Relaxed structures from a DFT study of interstitial Cl in amorphous In-Ga-Zn oxide (In:Ga:Zn = 2:1:2)

They can include metastable forms and reference structures, such as a clean host or a free molecule. Learned potentials proposed many of the starting structures, and made any amorphous part.

A periodic cell (ClGa14In28O91Zn28, charge -1), relaxed in r2SCAN:
162
Lattice="12.817 0 0 0 12.817 0 0 0 12.817" pbc="T T T"
Zn 6.172 0.68 0.019
In 3.481 1.808 0.147
O 2.197 6.028 0.078
Ga 3.257 7.57 0.071
Zn 8.406 7.901 0.109
O 2.399 9.148 0.129
Ga 0.676 12.81 0.129
O 5.834 9.009 0.398
Zn 10.659 10.981 0.626
O 7.033 11.8 0.62
O 8.865 9.652 0.75
O 11.941 9.489 0.833
O 2.331 3.427 0.904
O 7.638 6.312 0.904
O 11.912 12.503 0.919
O 2.14 0.514 1.138
O 12.237 2.846 1.225
Zn 11.01 7.787 1.165
O 4.162 11.229 1.282
O 9.2 1.398 1.409
O 5.201 1.817 1.361
Zn 11.012 4.443 1.386
Zn 5.903 7.299 1.43
Ga 5.852 10.535 1.416
O 12.084 6.106 1.454
Zn 11.181 1.237 1.704
Zn 3.034 5.183 1.734
O 3.964 7.141 1.746
Zn 8.279 12.447 1.964
Ga 1.044 3.079 2.113
Ga 2.862 12.022 2.256
Zn 0.013 9.7 2.542
O 1.272 11.187 2.64
O 9.796 11.274 2.552
Ga 5.517 2.998 2.715
O 9.905 8.028 2.698
Ga 8.89 9.608 2.728
O 1.182 8.221 2.848
O 7.046 10.149 2.77
O 7.236 3.648 2.855
O 9.861 4.229 2.933
O 4.436 4.501 2.852
In 8.05 5.624 2.867
O 1.355 4.738 3.112
Zn 3.092 8.424 3.135
In 0.302 6.49 3.274
O 6.4 7.065 3.346
In 8.79 2.271 3.361
O 7.681 0.43 3.61
O 10.734 1.222 3.617
O 1.319 2.086 3.638
O 4.289 9.764 3.849
O 3.032 12.552 4.004
In 6.269 9.086 4.341
O 12.144 10.337 4.33
In 10.763 12.007 4.263
O 5.274 2.253 4.405
In 4.799 5.894 4.363
Ga 0.964 11.585 4.408
Zn 12.368 1.759 4.548
O 3.226 7.146 4.615
Zn 10.211 7.698 4.592
O 8.953 6.142 4.735
O 8.69 9.248 4.697
In 3.317 1.673 4.769
O 11.749 6.175 4.775
Zn 1.176 3.904 4.89
In 10.308 4.503 5.016
Ga 7.438 12.318 5.172
O 12.627 12.799 5.195
O 8.772 2.953 5.414
O 12.155 3.438 5.426
In 3.884 11.123 5.443
Zn 6.705 3.154 5.522
O 6.367 5.139 5.469
O 6.163 11.002 5.529
O 9.238 11.967 5.708
O 1.756 10.695 5.782
O 2.551 3.181 5.924
Zn 7.577 6.75 5.876
O 6.159 8.039 6.114
O 3.858 0.307 6.418
O 10.96 8.293 6.365
In 0.031 9.568 6.387
O 7.233 0.79 6.484
O 0.945 7.707 6.522
In 9.595 9.982 6.493
In 3.044 7.65 6.644
O 3.858 5.729 6.799
In 12.137 6.441 6.89
In 9.053 1.527 7.126
O 11.083 1.627 7.127
O 3.884 9.649 7.083
O 10.645 4.805 7.172
O 11.417 10.941 7.19
Zn 12.115 12.783 7.212
O 6.037 3.165 7.379
Ga 11.921 3.277 7.447
In 5.463 1.124 7.52
O 0.584 4.578 7.516
In 5.822 5.272 7.537
In 6.003 9.678 7.472
Zn 2.545 0.766 7.804
In 2.777 4.174 7.775
O 7.755 6.232 7.812
O 8.126 9.863 7.952
O 0.714 0.785 8.185
O 5.796 11.701 8.286
O 3.527 2.322 8.477
In 9.082 4.803 8.612
O 8.704 2.84 8.715
O 0.678 9.745 8.745
O 2.77 7.861 8.874
In 2.813 10.042 8.906
O 12.308 6.555 9.063
O 6.104 8.308 9.085
Zn 11.559 10.266 9.098
Zn 7.655 11.495 9.052
O 8.915 0.123 9.182
O 4.71 4.994 9.219
O 2.848 12.145 9.237
In 8.229 8.038 9.25
O 11.923 3.436 9.377
Ga 0.281 4.888 9.509
Zn 0.918 7.885 9.454
O 10.273 8.907 9.453
O 5.904 1.273 9.599
O 2.119 5.053 9.717
In 4.906 3.075 9.921
Zn 3.677 6.45 9.915
O 11.735 11.993 9.921
Zn 7.803 1.695 9.962
In 0.904 12.653 10.039
O 9.33 6.226 10.066
In 4.933 12.166 10.171
In 11.013 7.397 10.606
Ga 10.178 12.694 10.554
O 4.053 10.224 10.659
O 6.776 11.074 10.785
Cl 7.039 4.497 10.998
In 5.678 8.892 11.051
O 0.144 7.864 11.349
O 7.846 8.721 11.258
O 10.402 1.485 11.444
In 11.982 2.822 11.479
O 3.715 3.228 11.521
O 0.146 4.666 11.491
O 4.397 7.261 11.489
O 0.664 1.3 11.579
Zn 2.239 4.411 11.71
O 9.61 11.514 11.836
O 7.56 1.601 11.859
O 1.275 11.394 11.855
O 4.436 0.189 11.974
Zn 8.892 5.444 12.037
Ga 8.023 10.607 12.101
Zn 0.611 9.507 12.379
Zn 3.227 10.834 12.36
O 10.146 6.968 12.457
Ga 9.084 2.214 12.58
O 9.949 3.874 12.595
Zn 0.302 6.303 12.622

A periodic cell (ClGa14In28O91Zn28, charge -1), relaxed in HSE06:
162
Lattice="12.817 0 0 0 12.817 0 0 0 12.817" pbc="T T T"
Zn 6.198 0.686 0.007
O 2.202 6.012 0.068
Ga 3.262 7.553 0.072
Zn 8.398 7.901 0.092
O 2.378 9.113 0.134
Ga 0.686 12.801 0.125
In 3.501 1.793 0.162
O 5.836 9.017 0.392
Zn 10.67 10.976 0.633
O 7.042 11.802 0.631
O 11.949 9.48 0.847
O 8.857 9.646 0.751
O 2.347 3.396 0.925
O 7.641 6.329 0.929
O 11.932 12.497 0.93
O 2.158 0.491 1.126
Zn 10.989 7.788 1.142
O 12.248 2.835 1.246
O 5.231 1.84 1.338
O 4.161 11.217 1.286
O 9.199 1.423 1.409
Zn 11.023 4.418 1.384
O 12.074 6.106 1.426
Zn 5.905 7.308 1.424
Ga 5.86 10.541 1.406
Zn 11.179 1.23 1.693
Zn 3.025 5.16 1.716
O 3.96 7.143 1.756
Zn 8.286 12.459 1.976
Ga 1.049 3.065 2.117
Ga 2.875 12.02 2.27
Zn 0.045 9.689 2.544
O 9.791 11.267 2.546
Ga 5.528 3.008 2.694
O 9.902 8.022 2.689
Ga 8.886 9.601 2.724
O 1.293 11.184 2.664
O 4.473 4.524 2.8
O 7.039 10.142 2.769
O 7.238 3.664 2.915
O 9.863 4.238 2.936
In 8.066 5.635 2.859
O 1.168 8.194 2.924
O 1.338 4.74 3.098
In 0.257 6.467 3.244
Zn 3.083 8.395 3.182
O 6.417 7.09 3.343
In 8.801 2.277 3.362
O 7.695 0.446 3.623
O 10.723 1.207 3.609
O 1.309 2.084 3.646
O 4.272 9.759 3.882
O 3.064 12.564 4.008
In 10.764 11.995 4.244
In 4.836 5.931 4.268
In 6.256 9.116 4.346
O 12.149 10.341 4.329
O 5.251 2.259 4.368
Ga 0.944 11.578 4.417
Zn 12.349 1.754 4.536
Zn 10.185 7.697 4.59
O 8.929 6.134 4.736
O 3.277 7.127 4.678
O 8.704 9.241 4.689
In 3.323 1.67 4.785
O 11.747 6.172 4.777
Zn 1.15 3.89 4.868
In 10.298 4.518 5.013
Ga 7.465 12.311 5.172
O 12.609 12.796 5.186
O 8.765 2.972 5.405
O 12.128 3.434 5.42
Zn 6.678 3.191 5.46
O 6.293 5.166 5.482
O 6.159 11.025 5.526
In 3.874 11.126 5.452
O 9.253 11.917 5.667
O 1.749 10.707 5.788
O 2.555 3.205 5.883
Zn 7.539 6.742 5.882
O 6.178 8.09 6.109
O 3.869 0.316 6.432
O 10.968 8.292 6.358
In 0.032 9.572 6.381
O 7.285 0.745 6.519
In 9.599 9.971 6.485
O 0.947 7.725 6.563
In 3.046 7.654 6.684
In 12.134 6.456 6.883
O 3.808 5.751 6.975
In 9.042 1.598 7.125
O 11.064 1.641 7.142
O 3.883 9.661 7.098
O 10.628 4.822 7.168
O 11.421 10.926 7.183
Zn 12.101 12.788 7.202
O 6.003 3.125 7.305
Ga 11.892 3.298 7.436
In 5.501 1.092 7.503
O 0.556 4.588 7.494
In 5.783 5.216 7.544
In 6.008 9.7 7.471
In 2.7 4.159 7.74
Zn 2.563 0.754 7.845
O 7.702 6.216 7.805
O 8.135 9.875 7.941
O 0.721 0.723 8.189
O 5.797 11.709 8.3
O 3.466 2.366 8.477
In 9.052 4.838 8.587
O 8.672 2.885 8.706
O 0.695 9.764 8.773
O 2.777 7.884 8.902
In 2.826 10.047 8.923
O 12.312 6.551 9.054
O 6.118 8.356 9.089
Zn 11.562 10.272 9.09
Zn 7.666 11.504 9.055
O 8.91 0.145 9.209
O 4.864 5.004 9.332
In 8.221 8.065 9.254
O 2.858 12.139 9.268
O 11.946 3.434 9.361
Zn 0.916 7.896 9.444
O 10.268 8.912 9.446
Ga 0.289 4.891 9.499
O 5.875 1.298 9.578
O 2.132 5.042 9.692
In 4.839 3.061 9.911
Zn 3.716 6.44 9.88
O 11.722 11.987 9.935
Zn 7.783 1.713 9.955
O 9.32 6.256 10.021
In 0.892 12.619 10.04
In 4.945 12.164 10.185
In 11.005 7.403 10.577
Ga 10.171 12.695 10.568
O 4.065 10.231 10.672
O 6.787 11.091 10.793
Cl 7.093 4.447 11.104
In 5.676 8.894 11.053
O 0.12 7.851 11.34
O 7.836 8.735 11.253
In 12 2.801 11.436
O 10.425 1.482 11.453
O 3.683 3.191 11.522
O 0.16 4.638 11.473
O 4.393 7.275 11.485
O 0.654 1.273 11.565
Zn 2.239 4.399 11.694
O 7.602 1.571 11.85
O 9.616 11.51 11.849
O 1.27 11.379 11.856
O 4.47 0.214 11.967
Zn 8.928 5.433 12.017
Ga 8.027 10.613 12.107
O 10.138 6.975 12.421
Zn 0.598 9.491 12.368
Zn 3.213 10.79 12.374
Ga 9.103 2.222 12.57
O 9.986 3.867 12.585
Zn 0.306 6.285 12.597
